Relaxed structures: bilayer ZnAs2O4

The layers stand free in vacuum.

One layer alone (4 As, 8 O and 2 Zn atoms), relaxed in r2SCAN+rVV10:
14
Lattice="4.5314 0.0018 0 0.002 4.9984 0 0 0 29.16" pbc="T T F"
O 2.893 0.654 16.069
O 0.638 4.388 16.143
As 0.099 1.118 16.161
As 2.378 3.923 16.213
O 0.243 1.339 17.907
O 2.471 3.8 17.963
Zn 3.635 2.561 18.924
Zn 1.318 0.061 18.963
O 2.483 1.302 19.923
O 0.181 3.837 19.978
As 2.577 1.423 21.673
O 4.317 1.89 21.742
As 0.322 3.617 21.725
O 2.059 3.152 21.82
